Relaxed structures from a DFT study of an O vacancy in amorphous In-Zn oxide (In:Zn = 2:1)

They can include metastable forms and reference structures, such as a clean host or a free molecule. Learned potentials proposed many of the starting structures, and made any amorphous part.

A periodic cell (In48O95Zn24, charge +2), relaxed in r2SCAN:
167
Lattice="13.0218 0 0 0 13.0218 0 0 0 13.0218" pbc="T T T"
O 3.635 4.894 0.177
O 2.709 1.074 0.322
O 2.238 7.497 0.328
In 13.019 7.626 0.382
O 5.084 2.071 0.576
O 10.908 7.978 0.584
O 2.59 10.913 0.58
Zn 12.759 4.668 0.846
Zn 3.21 9.137 0.805
Zn 9.675 6.392 0.893
Zn 7.289 8.764 0.852
In 6.958 2.699 1.014
O 6.403 12.253 1.049
O 0.401 12.807 0.954
In 3.23 3.015 1.063
O 1.026 3.264 1.087
O 10.84 4.376 1.115
In 5.909 5.83 1.115
O 7.67 6.897 1.077
O 5.196 9.16 1.083
In 8.431 11.731 1.345
O 10.21 0.047 1.458
O 11.684 10.361 1.497
In 2.466 12.564 1.825
O 0.343 6.26 1.955
O 8.562 9.72 2.053
In 2.467 6.617 2.283
In 12.09 12.142 2.408
O 6.22 4.212 2.489
O 4.581 6.605 2.549
In 10.558 8.85 2.502
O 7.389 1.644 2.796
O 2.741 8.795 2.801
O 2.987 4.102 2.874
O 10.289 6.542 2.889
In 5.957 12.745 3.106
O 3.846 0.085 3.22
Zn 9.395 0.775 3.182
In 10.454 4.28 3.163
In 4.918 8.779 3.183
O 1.122 11.685 3.36
O 8.108 12.213 3.388
O 12.417 8.652 3.676
O 0.987 1.473 3.772
In 4.676 4.797 3.824
O 5.761 10.639 3.802
In 1.277 3.514 3.895
In 12.677 6.58 3.936
O 6.903 8.051 3.945
O 10.331 2.352 3.992
In 1.252 9.735 3.998
O 12.371 4.485 4.102
O 8.63 4.719 4.11
O 11.183 12.869 4.055
In 7.295 3.149 4.224
In 8.605 6.818 4.204
In 7.899 10.159 4.197
O 1.783 6.407 4.263
Zn 12.193 1.476 4.409
O 9.627 8.784 4.426
Zn 2.302 0.053 4.595
O 5.405 3.375 5.262
O 4.302 8.778 5.329
O 5.85 12.886 5.34
O 4.766 6.107 5.43
In 11.385 8.829 5.688
O 8.95 11.32 5.723
Zn 10.855 11.878 5.696
O 8.026 1.931 5.78
O 11.638 6.717 5.844
In 2.794 7.312 5.847
In 4.847 10.922 5.787
Zn 4.94 1.514 5.908
O 1.543 4.117 5.863
In 6.138 7.774 5.916
O 1.298 8.789 5.861
O 12.314 10.633 5.904
O 2.767 11.467 5.945
Zn 7.743 12.948 5.949
O 3.036 1.192 6.055
In 10.082 2.372 6.208
O 12.269 2.396 6.188
O 8.021 6.725 6.347
O 6.723 9.783 6.404
In 12.537 4.573 6.454
O 10.637 0.375 6.851
Zn 2.108 2.619 6.877
O 10.435 4.42 6.955
In 4.831 4.8 7.031
Zn 9.978 6.532 6.992
In 1.095 10.457 7.158
O 10.003 8.725 7.329
Zn 12.593 0.947 7.44
Zn 2.803 12.85 7.441
In 8.455 10.393 7.538
Zn 7.334 2.663 7.561
O 3.12 6.238 7.632
O 5.718 1.638 7.739
O 0.872 12.534 7.839
O 7.756 12.514 7.944
O 3.647 3.463 8.027
O 5.633 7.486 7.998
O 6.603 4.452 8.076
O 4.896 11.142 8.069
O 9.122 2.279 8.23
O 0.23 5.215 8.28
Zn 5.758 9.446 8.396
In 7.362 6.373 8.479
O 1.195 2.348 8.584
O 2.434 9.426 8.647
In 9.698 0.242 8.75
In 5.891 12.862 8.834
In 2.169 4.666 8.899
O 9.44 6.226 8.922
O 12.709 10.29 8.881
In 9.759 4.119 8.978
In 10.912 9.267 9.104
O 9.843 11.117 9.069
O 3.596 0.08 9.198
O 11.725 0.875 9.294
Zn 4.892 2.496 9.268
In 3.63 7.469 9.279
O 7.429 9.736 9.335
In 13.009 12.255 9.817
Zn 2.439 1.5 9.899
O 12.069 7.74 9.888
In 3.569 10.93 9.907
In 0.843 8.986 10.116
In 12.757 2.553 10.163
In 12.645 5.812 10.197
O 4.67 9.016 10.228
O 3.825 5.514 10.33
O 1.752 7.128 10.306
O 11.336 4.097 10.352
O 6.162 1.169 10.487
O 7.313 6.88 10.546
O 8.523 3.643 10.614
O 1.196 4.198 10.718
O 1.612 11.064 10.693
O 9.007 0.208 10.762
Zn 9.424 7.165 10.771
In 8.489 10.836 10.793
O 3.849 2.522 10.917
Zn 6.459 8.571 10.875
O 9.824 9.044 10.945
O 0.934 0.943 11.002
Zn 7.889 1.822 11.04
Zn 7.685 5.201 11.488
O 4.711 11.807 11.507
Zn 4.663 4.229 11.56
O 11.945 11.788 11.666
In 2.23 5.802 11.901
In 4.611 0.793 12.025
O 9.526 5.736 12.091
O 11.626 2.025 12.196
In 10.138 3.647 12.242
O 0.056 9.282 12.171
O 7.098 9.811 12.193
O 0.022 5.88 12.307
In 10.44 0.24 12.357
In 10.997 9.88 12.521
O 6.332 4.46 12.601
In 0.81 11.213 12.608
O 9.427 11.306 12.593
O 8.627 2.224 12.901
In 0.6 1.595 12.976
Zn 5.554 10.846 12.98

A periodic cell (In48O95Zn24, charge +2), relaxed in HSE06:
167
Lattice="13.0218 0 0 0 13.0218 0 0 0 13.0218" pbc="T T T"
O 3.48 4.842 0.154
O 2.679 1.066 0.337
O 2.235 7.511 0.32
In 0.009 7.618 0.364
O 5.041 2.115 0.516
O 10.934 7.972 0.595
O 2.562 10.897 0.594
Zn 12.758 4.673 0.847
Zn 3.235 9.14 0.807
Zn 9.718 6.376 0.892
Zn 7.315 8.8 0.864
O 0.389 12.783 0.945
In 6.89 2.707 1.047
In 3.17 2.999 1.064
O 0.964 3.222 1.125
O 10.827 4.388 1.12
O 7.744 6.945 1.145
O 5.218 9.166 1.104
O 6.44 12.238 1.073
In 6.02 5.878 1.194
In 8.46 11.745 1.344
O 10.22 0.041 1.433
O 11.667 10.351 1.503
In 2.459 12.546 1.82
O 0.359 6.272 1.945
O 8.593 9.747 2.061
In 2.476 6.639 2.263
In 12.11 12.112 2.41
O 6.232 4.231 2.509
O 4.582 6.585 2.527
In 10.574 8.834 2.506
O 7.281 1.643 2.819
O 2.773 8.794 2.803
O 2.996 4.029 2.899
O 10.314 6.541 2.917
In 5.979 12.747 3.115
O 3.855 0.037 3.197
Zn 9.444 0.749 3.191
In 10.461 4.273 3.167
In 4.94 8.793 3.191
O 1.12 11.648 3.34
O 8.14 12.232 3.383
O 12.428 8.64 3.683
O 0.992 1.453 3.791
In 4.661 4.784 3.816
O 5.806 10.639 3.822
In 1.266 3.486 3.888
In 12.69 6.571 3.929
O 6.914 8.048 3.949
O 10.326 2.346 3.993
In 1.264 9.711 3.975
O 11.207 12.845 4.046
O 12.377 4.483 4.081
O 8.63 4.716 4.075
In 7.303 3.149 4.232
O 1.8 6.434 4.24
In 8.611 6.815 4.189
In 7.928 10.175 4.178
Zn 12.198 1.456 4.425
O 9.632 8.785 4.413
Zn 2.351 0.056 4.596
O 5.416 3.387 5.257
O 4.331 8.778 5.315
O 5.852 12.887 5.344
O 4.768 6.102 5.412
In 11.366 8.812 5.684
O 8.938 11.308 5.729
Zn 10.856 11.876 5.708
O 8.039 1.945 5.784
O 1.515 4.112 5.839
O 11.645 6.714 5.835
In 2.816 7.329 5.819
O 1.349 8.82 5.844
In 4.867 10.927 5.793
Zn 4.946 1.524 5.909
In 6.156 7.778 5.912
O 12.289 10.599 5.941
O 2.802 11.477 5.952
Zn 7.74 12.953 5.965
O 3.044 1.206 6.069
In 10.088 2.361 6.221
O 12.256 2.39 6.187
O 8.034 6.721 6.323
O 6.708 9.781 6.443
In 12.535 4.56 6.451
O 10.635 0.373 6.866
Zn 2.105 2.64 6.879
O 10.449 4.401 6.967
In 4.832 4.818 7.016
Zn 9.982 6.51 6.989
In 1.094 10.456 7.153
O 10.002 8.731 7.337
Zn 2.803 12.852 7.444
Zn 12.61 0.966 7.473
In 8.455 10.396 7.545
Zn 7.338 2.676 7.559
O 3.13 6.282 7.616
O 5.721 1.649 7.747
O 0.873 12.509 7.84
O 3.623 3.509 8.012
O 6.596 4.47 8.05
O 5.652 7.482 7.982
O 7.762 12.521 7.957
O 4.905 11.169 8.095
O 9.127 2.278 8.232
O 0.239 5.225 8.259
Zn 5.766 9.458 8.388
In 7.363 6.371 8.464
O 1.15 2.304 8.558
O 2.425 9.453 8.653
In 9.701 0.24 8.763
In 5.899 12.877 8.833
In 2.176 4.729 8.889
O 9.425 6.2 8.911
O 12.705 10.29 8.892
In 9.755 4.106 8.989
In 10.919 9.263 9.099
O 9.835 11.111 9.079
O 3.588 0.095 9.208
Zn 4.855 2.498 9.241
O 11.727 0.857 9.313
In 3.626 7.488 9.274
O 7.438 9.743 9.338
In 13.017 12.248 9.814
Zn 2.408 1.51 9.893
O 12.082 7.73 9.854
In 3.569 10.947 9.908
In 0.838 8.992 10.104
In 12.749 2.555 10.162
In 12.629 5.802 10.173
O 4.67 9.024 10.203
O 11.331 4.088 10.347
O 3.802 5.535 10.32
O 1.758 7.154 10.295
O 6.162 1.138 10.497
O 7.313 6.871 10.527
O 8.513 3.632 10.613
O 1.173 4.215 10.667
O 1.612 11.072 10.693
O 9.037 0.223 10.78
Zn 9.4 7.147 10.767
In 8.512 10.797 10.797
O 3.844 2.529 10.886
Zn 6.457 8.568 10.855
O 9.851 9.024 10.944
O 0.911 0.969 11.016
Zn 7.882 1.806 11.075
Zn 7.66 5.18 11.484
O 4.663 11.818 11.54
Zn 4.604 4.251 11.606
O 11.959 11.772 11.662
In 2.196 5.818 11.875
In 4.584 0.811 11.993
O 9.503 5.717 12.093
O 11.595 2.021 12.208
O 0.05 9.276 12.164
O 7.101 9.801 12.182
In 10.48 0.2 12.337
In 10.107 3.637 12.258
O 0.014 5.88 12.29
In 11.004 9.864 12.528
O 6.273 4.56 12.633
In 0.815 11.197 12.599
O 9.438 11.283 12.585
O 8.549 2.302 12.936
In 0.566 1.575 12.991
Zn 5.582 10.869 12.976

A periodic cell (In48O95Zn24, charge +2), relaxed in r2SCAN:
167
Lattice="13.0218 0 0 0 13.0218 0 0 0 13.0218" pbc="T T T"
In 0.038 7.49 0.143
O 3.736 4.859 0.333
O 2.789 1.032 0.411
O 2.205 7.645 0.405
O 10.956 7.98 0.52
Zn 12.875 4.614 0.68
O 2.505 10.899 0.665
O 5.269 2.029 0.833
Zn 10.016 6.242 0.801
O 1.134 3.249 0.92
Zn 3.265 9.21 0.945
O 0.374 12.796 0.946
In 7.138 2.893 1.007
O 10.968 4.268 1.021
In 5.758 5.955 1.006
Zn 7.245 8.822 0.976
O 6.363 12.269 1.063
In 3.289 2.965 1.158
O 5.205 9.34 1.31
O 7.674 6.956 1.421
O 10.24 0.072 1.476
O 11.667 10.375 1.46
In 8.41 11.896 1.478
O 0.345 6.221 1.82
In 2.37 12.547 1.893
O 8.514 9.888 2.175
In 2.404 6.648 2.306
In 10.596 8.865 2.442
In 12.072 12.137 2.405
O 8.549 2.825 2.55
O 6.322 4.41 2.592
O 4.486 6.633 2.64
O 10.4 6.384 2.721
O 2.666 8.781 2.924
O 3.067 3.925 3.012
Zn 9.554 1.086 3.074
In 10.416 4.14 3.067
In 5.764 12.61 3.107
O 3.754 0.055 3.275
In 4.829 8.752 3.315
O 7.905 12.959 3.325
In 8.381 6.79 3.437
O 1.017 11.664 3.37
O 12.353 8.545 3.665
In 4.704 4.828 3.846
In 12.565 6.459 3.802
O 1.115 1.542 3.877
O 5.796 10.612 3.883
O 6.786 8.012 4.008
In 1.098 9.724 4.038
O 11.26 12.933 4.048
In 1.378 3.608 4.139
O 12.414 4.4 4.106
O 10.587 2.385 4.156
In 7.439 3.404 4.25
O 1.72 6.218 4.252
O 9.556 8.532 4.271
In 7.845 9.934 4.281
O 8.836 4.986 4.425
Zn 12.341 1.5 4.476
Zn 2.322 0.134 4.705
O 5.508 3.374 5.276
O 5.779 12.901 5.307
O 4.315 8.751 5.443
O 8.957 11.299 5.407
Zn 7.783 0.005 5.526
O 4.774 6.062 5.525
Zn 10.881 11.777 5.538
O 8.093 2.039 5.686
In 11.23 8.661 5.675
O 11.55 6.561 5.756
In 2.779 7.224 5.777
O 12.297 10.47 5.775
In 4.836 10.921 5.845
O 1.317 8.716 5.86
O 2.736 11.503 5.911
Zn 4.959 1.527 5.96
In 6.163 7.735 6.023
O 1.55 4.143 6.142
Zn 9.648 5.9 6.111
O 3.037 1.263 6.213
In 10.169 2.272 6.249
O 12.38 2.358 6.375
O 6.788 9.787 6.433
O 7.964 6.733 6.509
In 12.548 4.606 6.574
O 10.687 0.231 6.78
O 10.453 4.319 6.969
In 5.001 4.688 7.075
In 1.085 10.444 7.088
Zn 2.128 2.626 7.179
Zn 12.562 0.688 7.297
O 9.903 8.967 7.264
In 8.498 10.616 7.418
Zn 7.38 2.571 7.526
Zn 2.909 12.794 7.492
O 3.146 6.302 7.645
O 7.928 12.709 7.557
O 5.775 1.563 7.784
O 0.932 12.521 7.847
O 4.831 11.233 7.994
O 3.746 3.483 8.132
O 6.827 4.453 8.059
O 5.716 7.62 8.116
O 9.186 2.228 8.225
O 0.264 5.266 8.47
In 7.531 6.439 8.515
Zn 5.87 9.562 8.537
O 2.441 9.566 8.572
In 9.721 0.188 8.707
O 12.716 10.285 8.816
In 6.193 12.711 8.77
In 9.647 4.118 8.966
In 2.26 4.839 8.971
In 3.644 7.805 8.982
In 10.883 9.276 9.038
O 1.369 2.775 9.1
O 9.618 6.199 9.142
O 9.821 11.103 9.079
O 11.756 0.728 9.194
O 3.567 0.146 9.27
Zn 4.82 2.215 9.332
O 7.143 10.759 9.298
O 12.153 7.851 9.826
In 0.004 12.161 9.814
In 3.608 11.07 9.961
Zn 2.471 1.472 10.15
In 12.588 2.347 10.134
In 12.212 5.876 10.119
In 0.903 9.019 10.082
O 4.692 9.174 10.182
O 11.308 3.97 10.305
O 3.745 5.216 10.408
O 2.09 7.33 10.356
O 6.197 0.982 10.496
O 8.487 3.589 10.629
O 7.331 6.92 10.551
O 9.037 0.167 10.705
O 1.625 11.047 10.722
Zn 9.328 7.195 10.88
O 9.78 9.06 10.907
In 8.424 10.821 10.882
O 0.882 0.859 11.022
Zn 7.874 1.747 10.999
O 3.954 2.366 11.115
Zn 6.055 8.262 11.309
Zn 7.625 5.178 11.411
Zn 4.679 4.067 11.701
O 4.628 11.785 11.678
O 11.912 11.754 11.666
O 13.015 5.736 12.046
In 3.147 6.471 11.971
O 11.638 1.958 12.144
O 9.476 5.67 12.117
O 0.027 9.258 12.108
In 10.11 3.551 12.222
O 7.066 9.675 12.225
In 4.802 0.724 12.258
In 10.38 0.221 12.357
O 5.045 7.152 12.487
In 10.977 9.896 12.48
In 0.779 11.16 12.634
O 6.417 4.4 12.652
O 9.351 11.305 12.681
O 8.674 2.042 12.816
In 0.641 1.546 12.979
Zn 5.581 10.797 13.006

A periodic cell (In48O95Zn24, charge +2), relaxed in HSE06:
167
Lattice="13.0218 0 0 0 13.0218 0 0 0 13.0218" pbc="T T T"
In 0.056 7.511 0.151
O 3.723 4.847 0.343
O 2.773 1.044 0.429
O 2.205 7.655 0.422
O 10.983 7.986 0.534
Zn 12.893 4.632 0.699
O 2.48 10.905 0.662
O 5.259 2.038 0.789
Zn 10.085 6.228 0.782
O 1.127 3.243 0.915
O 0.362 12.798 0.936
In 7.113 2.911 1.001
O 10.977 4.267 1.019
In 5.728 5.954 1.004
Zn 7.227 8.827 0.986
Zn 3.268 9.231 0.956
O 6.4 12.242 1.098
In 3.279 2.964 1.172
O 5.198 9.354 1.332
O 7.611 6.96 1.438
O 10.232 0.07 1.452
O 11.613 10.381 1.473
In 8.434 11.877 1.487
O 0.35 6.25 1.831
In 2.362 12.54 1.886
O 8.516 9.88 2.187
In 2.391 6.712 2.333
In 12.072 12.131 2.393
O 8.526 2.837 2.541
In 10.601 8.849 2.45
O 6.295 4.403 2.593
O 4.465 6.628 2.647
O 10.383 6.376 2.712
O 2.679 8.806 2.938
Zn 9.54 1.099 3.046
O 3.076 3.863 3.05
In 10.415 4.146 3.063
In 5.78 12.566 3.115
O 3.768 0.007 3.25
In 4.844 8.745 3.325
O 1.001 11.635 3.334
O 7.918 12.944 3.331
In 8.368 6.784 3.41
O 12.355 8.538 3.669
In 4.689 4.827 3.842
In 12.574 6.458 3.814
O 1.113 1.532 3.894
O 5.813 10.589 3.912
O 6.793 8.002 4.033
In 1.092 9.724 4.038
O 11.264 12.924 4.028
O 10.578 2.393 4.14
In 1.364 3.587 4.134
O 12.422 4.404 4.072
In 7.444 3.409 4.24
O 1.723 6.252 4.261
O 9.56 8.516 4.263
In 7.853 9.911 4.287
O 8.824 4.996 4.408
Zn 12.329 1.492 4.469
Zn 2.371 0.147 4.701
O 5.526 3.367 5.258
O 5.784 12.884 5.297
O 4.328 8.736 5.443
O 8.954 11.267 5.415
O 4.762 6.037 5.538
Zn 10.878 11.779 5.527
Zn 7.79 13.019 5.519
O 8.106 2.05 5.677
In 11.217 8.653 5.675
O 11.552 6.561 5.751
In 2.78 7.24 5.787
O 12.282 10.452 5.788
O 1.342 8.749 5.854
In 4.845 10.912 5.857
O 2.756 11.503 5.912
Zn 4.98 1.512 5.957
In 6.16 7.726 6.04
O 1.52 4.137 6.123
Zn 9.632 5.894 6.117
O 3.057 1.264 6.221
In 10.173 2.273 6.24
O 12.368 2.357 6.364
O 7.939 6.712 6.529
O 6.786 9.774 6.466
In 12.544 4.603 6.585
O 10.683 0.234 6.776
O 10.463 4.317 6.966
In 5.04 4.64 7.035
In 1.079 10.45 7.088
Zn 2.133 2.634 7.162
Zn 12.551 0.69 7.3
O 9.92 8.974 7.274
In 8.505 10.609 7.422
Zn 7.406 2.561 7.526
Zn 2.909 12.786 7.491
O 7.947 12.702 7.558
O 3.095 6.361 7.657
O 5.795 1.553 7.779
O 0.923 12.511 7.837
O 4.845 11.261 7.998
O 3.752 3.504 8.108
O 6.818 4.437 8.063
O 5.701 7.618 8.124
O 9.216 2.233 8.221
O 0.28 5.267 8.468
In 7.497 6.415 8.525
Zn 5.876 9.572 8.534
O 2.43 9.598 8.578
In 9.731 0.184 8.705
O 12.714 10.292 8.83
In 6.225 12.707 8.766
In 2.275 4.84 8.937
In 9.678 4.118 8.973
In 3.623 7.845 8.981
In 10.893 9.281 9.042
O 1.357 2.778 9.083
O 9.569 6.181 9.119
O 9.817 11.098 9.081
O 11.766 0.725 9.196
O 3.543 0.146 9.276
Zn 4.82 2.192 9.309
O 7.158 10.764 9.307
O 12.163 7.844 9.811
In 0.012 12.166 9.809
In 3.612 11.089 9.973
Zn 2.454 1.487 10.142
In 12.584 2.346 10.132
In 12.279 5.881 10.133
In 0.897 9.04 10.087
O 4.691 9.199 10.167
O 11.341 3.989 10.303
O 3.665 5.2 10.437
O 2.112 7.401 10.394
O 6.212 0.964 10.486
O 8.514 3.588 10.621
O 7.319 6.905 10.552
O 9.073 0.187 10.703
O 1.623 11.064 10.72
Zn 9.32 7.179 10.853
O 9.8 9.049 10.909
In 8.432 10.785 10.882
O 0.869 0.882 11.03
Zn 7.887 1.743 11.003
O 3.963 2.36 11.084
Zn 6.036 8.25 11.31
Zn 7.641 5.165 11.424
Zn 4.646 4.067 11.712
O 4.609 11.804 11.701
O 11.918 11.752 11.663
In 3.127 6.475 11.985
O 11.627 1.956 12.137
O 9.489 5.665 12.115
O 0.015 5.764 12.061
O 0.022 9.272 12.116
In 4.786 0.743 12.228
In 10.109 3.545 12.225
O 7.059 9.666 12.222
In 10.396 0.204 12.343
O 5.016 7.153 12.494
In 10.979 9.895 12.488
In 0.779 11.173 12.619
O 6.402 4.417 12.651
O 9.351 11.296 12.665
O 8.648 2.086 12.823
In 0.634 1.548 12.984
Zn 5.604 10.817 13.007

A periodic cell (In48O95Zn24, charge +2), relaxed in r2SCAN:
167
Lattice="13.0218 0 0 0 13.0218 0 0 0 13.0218" pbc="T T T"
O 3.688 4.908 0.144
O 2.716 1.085 0.297
O 2.233 7.497 0.296
In 13.006 7.62 0.356
O 5.098 2.064 0.566
O 10.902 7.99 0.557
O 2.574 10.913 0.567
Zn 12.757 4.668 0.84
Zn 7.281 8.767 0.822
Zn 3.208 9.14 0.78
Zn 9.642 6.419 0.875
O 0.405 12.823 0.945
In 6.979 2.704 0.974
In 3.252 3.027 1.03
O 1.048 3.281 1.049
O 7.642 6.893 1.001
O 6.398 12.257 1.036
O 10.842 4.367 1.099
In 5.882 5.813 1.055
O 5.188 9.17 1.059
In 8.423 11.737 1.341
O 10.213 0.049 1.455
O 11.688 10.368 1.482
In 2.468 12.574 1.801
O 0.337 6.273 1.941
O 8.557 9.718 2.03
In 2.464 6.626 2.263
In 12.087 12.155 2.394
O 6.225 4.217 2.457
O 4.579 6.611 2.512
In 10.553 8.853 2.486
O 7.415 1.655 2.761
O 2.989 4.117 2.838
O 2.734 8.795 2.774
O 10.259 6.553 2.855
In 10.449 4.291 3.145
In 5.948 12.744 3.086
O 3.839 0.092 3.203
Zn 9.392 0.787 3.167
In 4.919 8.777 3.157
O 1.122 11.691 3.347
O 8.099 12.218 3.381
O 0.983 1.486 3.749
O 12.411 8.66 3.663
In 4.684 4.808 3.787
O 5.75 10.641 3.774
In 1.283 3.526 3.867
In 12.685 6.59 3.93
O 6.901 8.049 3.923
O 10.337 2.362 3.978
In 1.255 9.737 3.978
O 11.188 12.875 4.049
O 12.371 4.495 4.08
O 8.632 4.721 4.107
In 7.293 3.152 4.192
O 1.785 6.405 4.244
In 8.603 6.819 4.208
In 7.888 10.16 4.187
Zn 12.191 1.49 4.393
O 9.622 8.789 4.411
Zn 2.289 0.051 4.573
O 5.397 3.373 5.225
O 4.296 8.781 5.298
O 5.843 12.889 5.314
O 4.764 6.11 5.398
In 11.372 8.829 5.674
O 8.954 11.322 5.707
Zn 10.853 11.883 5.686
O 8.025 1.935 5.752
O 1.54 4.116 5.839
O 11.62 6.718 5.825
In 2.8 7.31 5.826
O 1.296 8.781 5.837
In 4.842 10.922 5.764
Zn 4.926 1.514 5.88
In 6.135 7.782 5.897
O 12.302 10.628 5.923
O 2.756 11.459 5.932
Zn 7.74 12.951 5.919
O 3.022 1.179 6.037
In 10.077 2.384 6.192
O 12.266 2.401 6.179
O 8.009 6.731 6.343
In 12.532 4.576 6.432
O 6.726 9.798 6.356
O 10.629 0.387 6.834
Zn 2.096 2.614 6.848
O 10.434 4.431 6.951
In 4.834 4.794 6.989
Zn 9.952 6.538 7
In 1.097 10.439 7.145
O 9.999 8.72 7.322
Zn 12.583 0.938 7.423
Zn 2.787 12.842 7.427
Zn 7.325 2.669 7.524
In 8.436 10.399 7.517
O 3.126 6.238 7.612
O 5.711 1.638 7.706
O 0.852 12.507 7.837
O 7.745 12.52 7.916
O 3.651 3.457 7.991
O 6.594 4.451 8.047
O 5.603 7.516 7.957
O 4.889 11.145 8.046
O 9.107 2.29 8.213
O 0.259 5.242 8.237
Zn 5.742 9.451 8.399
In 7.32 6.388 8.506
O 1.193 2.342 8.56
O 2.417 9.422 8.641
In 9.684 0.251 8.728
In 5.882 12.868 8.806
In 2.184 4.655 8.865
O 9.396 6.233 8.935
O 12.708 10.228 8.895
In 9.741 4.13 8.967
O 9.83 11.133 9.042
In 10.883 9.291 9.094
O 3.587 0.08 9.18
Zn 4.907 2.511 9.24
O 11.72 0.862 9.276
In 3.627 7.476 9.258
O 7.424 9.732 9.312
In 13.003 12.251 9.814
Zn 2.447 1.516 9.883
In 3.565 10.938 9.898
O 11.843 7.63 10.01
In 12.751 2.536 10.141
In 0.845 8.995 10.137
In 12.706 5.773 10.171
O 4.647 9.033 10.219
O 11.345 4.093 10.316
O 3.787 5.53 10.311
O 1.685 7.12 10.266
O 6.165 1.183 10.455
O 7 6.779 10.521
O 8.539 3.667 10.627
O 8.996 0.219 10.733
O 1.21 4.182 10.689
Zn 9.934 7.12 10.744
O 1.603 11.063 10.688
In 8.47 10.841 10.777
O 3.863 2.549 10.89
Zn 6.459 8.548 10.879
O 9.812 9.081 10.943
O 0.942 0.942 10.981
Zn 7.891 1.845 11.006
Zn 4.715 4.264 11.51
Zn 7.732 5.298 11.472
O 4.705 11.824 11.492
O 11.935 11.804 11.661
In 2.239 5.797 11.886
In 4.619 0.812 11.999
O 9.579 5.764 12.062
O 0.041 9.283 12.149
O 11.635 2.03 12.175
In 10.146 3.651 12.221
O 7.081 9.823 12.166
O 0.039 5.864 12.296
In 10.405 0.272 12.351
In 10.977 9.912 12.514
O 6.386 4.433 12.567
In 0.793 11.219 12.605
O 9.404 11.336 12.579
O 8.661 2.189 12.876
In 0.609 1.603 12.954
Zn 5.547 10.857 12.96

A periodic cell (In48O95Zn24, charge +2), relaxed in HSE06:
167
Lattice="13.0218 0 0 0 13.0218 0 0 0 13.0218" pbc="T T T"
O 3.521 4.855 0.124
O 2.685 1.077 0.314
O 2.228 7.514 0.284
In 13.017 7.608 0.333
O 5.055 2.11 0.507
O 10.93 7.984 0.569
O 2.546 10.898 0.584
Zn 12.754 4.671 0.842
Zn 7.316 8.801 0.829
Zn 3.233 9.143 0.783
Zn 9.699 6.395 0.873
O 0.391 12.798 0.939
In 6.912 2.715 1.008
In 3.187 3.011 1.033
O 0.979 3.233 1.1
O 10.823 4.387 1.103
In 6.004 5.868 1.146
O 7.727 6.942 1.089
O 5.21 9.175 1.081
O 6.434 12.246 1.06
In 8.452 11.752 1.337
O 10.221 0.048 1.429
O 11.675 10.36 1.483
In 2.458 12.558 1.801
O 0.352 6.284 1.928
O 8.592 9.748 2.038
In 2.471 6.647 2.238
In 12.101 12.127 2.396
O 6.234 4.233 2.481
O 4.58 6.59 2.491
In 10.572 8.84 2.488
O 7.321 1.653 2.785
O 2.766 8.792 2.776
O 2.995 4.041 2.867
O 10.298 6.553 2.888
In 10.457 4.282 3.149
In 5.971 12.746 3.095
O 3.849 0.044 3.183
Zn 9.424 0.772 3.168
In 4.941 8.792 3.164
O 1.119 11.655 3.331
O 8.129 12.235 3.375
O 12.422 8.649 3.671
O 0.986 1.459 3.767
In 4.663 4.791 3.782
O 5.795 10.641 3.796
In 1.267 3.491 3.858
In 12.692 6.581 3.918
O 6.912 8.052 3.926
O 10.331 2.355 3.978
In 1.265 9.712 3.952
O 11.203 12.849 4.039
O 12.377 4.492 4.059
O 8.63 4.722 4.062
In 7.301 3.155 4.204
O 1.799 6.434 4.217
In 8.61 6.82 4.185
In 7.919 10.176 4.166
Zn 12.194 1.463 4.408
O 9.628 8.793 4.397
Zn 2.335 0.05 4.577
O 5.408 3.384 5.223
O 4.326 8.779 5.284
O 5.845 12.891 5.318
O 4.764 6.104 5.381
In 11.353 8.813 5.672
O 8.939 11.311 5.712
Zn 10.852 11.878 5.696
O 8.038 1.949 5.756
O 1.515 4.11 5.812
O 11.628 6.716 5.815
In 2.822 7.325 5.793
O 1.348 8.813 5.819
In 4.861 10.927 5.769
Zn 4.93 1.522 5.882
In 6.154 7.785 5.893
O 2.793 11.468 5.941
Zn 7.737 12.956 5.934
O 12.278 10.593 5.962
O 3.03 1.194 6.054
In 10.085 2.367 6.203
O 12.258 2.39 6.174
O 8.022 6.726 6.31
In 12.531 4.56 6.425
O 6.705 9.794 6.406
O 10.632 0.382 6.849
Zn 2.092 2.635 6.853
O 10.45 4.403 6.953
In 4.835 4.809 6.975
Zn 9.956 6.51 6.986
In 1.098 10.436 7.137
O 9.995 8.729 7.33
Zn 2.789 12.845 7.433
Zn 12.604 0.956 7.457
Zn 7.33 2.681 7.524
In 8.439 10.406 7.526
O 3.133 6.285 7.593
O 5.712 1.651 7.716
O 0.855 12.475 7.841
O 5.625 7.511 7.945
O 7.753 12.531 7.927
O 3.624 3.506 7.982
O 6.585 4.468 8.021
O 4.895 11.175 8.073
O 9.113 2.285 8.214
O 0.261 5.246 8.215
Zn 5.753 9.465 8.38
O 1.143 2.284 8.531
In 7.325 6.383 8.488
O 2.414 9.448 8.648
In 9.689 0.248 8.741
In 5.893 12.884 8.804
In 2.19 4.73 8.853
O 9.386 6.195 8.904
O 12.704 10.216 8.911
In 9.741 4.11 8.973
In 10.887 9.284 9.092
O 9.825 11.128 9.051
O 3.579 0.096 9.194
Zn 4.87 2.512 9.217
In 3.617 7.503 9.247
O 11.723 0.84 9.298
O 7.424 9.761 9.318
In 13.014 12.242 9.812
Zn 2.415 1.528 9.878
In 3.571 10.958 9.902
O 11.808 7.597 9.992
In 12.744 2.534 10.139
In 12.681 5.762 10.146
In 0.852 9.01 10.133
O 1.67 7.139 10.242
O 4.647 9.04 10.195
O 11.339 4.075 10.311
O 3.767 5.568 10.307
O 6.163 1.151 10.466
O 7.085 6.808 10.499
O 8.527 3.655 10.622
O 1.191 4.196 10.633
Zn 9.892 7.1 10.722
O 1.608 11.069 10.692
O 9.029 0.236 10.753
In 8.493 10.81 10.783
O 3.858 2.556 10.863
Zn 6.458 8.555 10.851
O 9.831 9.074 10.944
O 0.919 0.966 10.998
Zn 7.883 1.828 11.043
Zn 7.706 5.275 11.461
O 4.657 11.835 11.531
Zn 4.646 4.285 11.567
O 11.953 11.784 11.656
In 2.201 5.815 11.857
In 4.592 0.829 11.97
O 9.559 5.744 12.058
O 0.037 9.275 12.139
O 11.603 2.025 12.189
In 10.113 3.641 12.235
O 7.085 9.816 12.161
In 10.453 0.228 12.329
O 0.034 5.857 12.278
In 10.985 9.893 12.519
O 6.322 4.539 12.605
In 0.797 11.203 12.601
O 9.418 11.317 12.573
O 8.58 2.272 12.914
In 0.573 1.583 12.972
Zn 5.576 10.879 12.961
